Relaxed point defects in Sc6Pd5Ni2Al16 (I4/mmm)

Each is one defect in a periodic cell, named by the atoms that it adds and removes. Nearby atoms may have rearranged, and its site needn't be the most stable one. Unless it was free, the lattice is the bulk crystal's, which may come from another functional.

One interstitial N atom (Al32NNi4Pd10Sc12, net moment 1.7 μB), relaxed in r2SCAN with the lattice free:
59
Lattice="-8.7309 0 0 0 -8.7309 0 0 0 12.1703" pbc="T T T"
Ni -4.349 -8.711 0.02
Sc -7.021 -7.017 0.02
Sc -1.677 -7.017 0.02
Ni -8.715 -4.345 0.02
Pd -4.349 -4.345 0.02
Sc -7.021 -1.673 0.02
Sc -1.677 -1.673 0.02
Al -4.349 -6.48 1.463
Al -6.484 -4.345 1.463
Al -2.214 -4.345 1.463
Al -4.349 -2.21 1.463
Al -5.784 -8.711 2.005
Al -2.914 -8.711 2.005
Al -8.715 -5.78 2.005
Al -8.715 -2.91 2.005
Sc -8.715 -8.711 2.417
Pd -6.522 -6.518 3.073
Pd -2.177 -6.518 3.073
Pd -6.522 -2.173 3.073
Pd -2.177 -2.173 3.073
Sc -4.349 -4.345 3.883
Al -4.349 -7.306 4.107
Al -7.31 -4.345 4.107
Al -1.388 -4.345 4.107
Al -4.349 -1.384 4.107
Al -6.576 -8.711 4.686
Al -2.122 -8.711 4.686
Al -8.715 -6.572 4.686
Al -8.715 -2.118 4.686
Pd -8.715 -8.711 6.105
Ni -4.349 -8.711 6.105
Sc -5.941 -5.937 6.105
Sc -2.757 -5.937 6.105
Ni -8.715 -4.345 6.105
N -4.349 -4.345 6.105
Sc -5.941 -2.753 6.105
Sc -2.757 -2.753 6.105
Al -6.576 -8.711 7.523
Al -2.122 -8.711 7.523
Al -8.715 -6.572 7.523
Al -8.715 -2.118 7.523
Al -4.349 -7.306 8.103
Al -7.31 -4.345 8.103
Al -1.388 -4.345 8.103
Al -4.349 -1.384 8.103
Sc -4.349 -4.345 8.326
Pd -6.522 -6.518 9.136
Pd -2.177 -6.518 9.136
Pd -6.522 -2.173 9.136
Pd -2.177 -2.173 9.136
Sc -8.715 -8.711 9.792
Al -5.784 -8.711 10.205
Al -2.914 -8.711 10.205
Al -8.715 -5.78 10.205
Al -8.715 -2.91 10.205
Al -4.349 -6.48 10.747
Al -6.484 -4.345 10.747
Al -2.214 -4.345 10.747
Al -4.349 -2.21 10.747
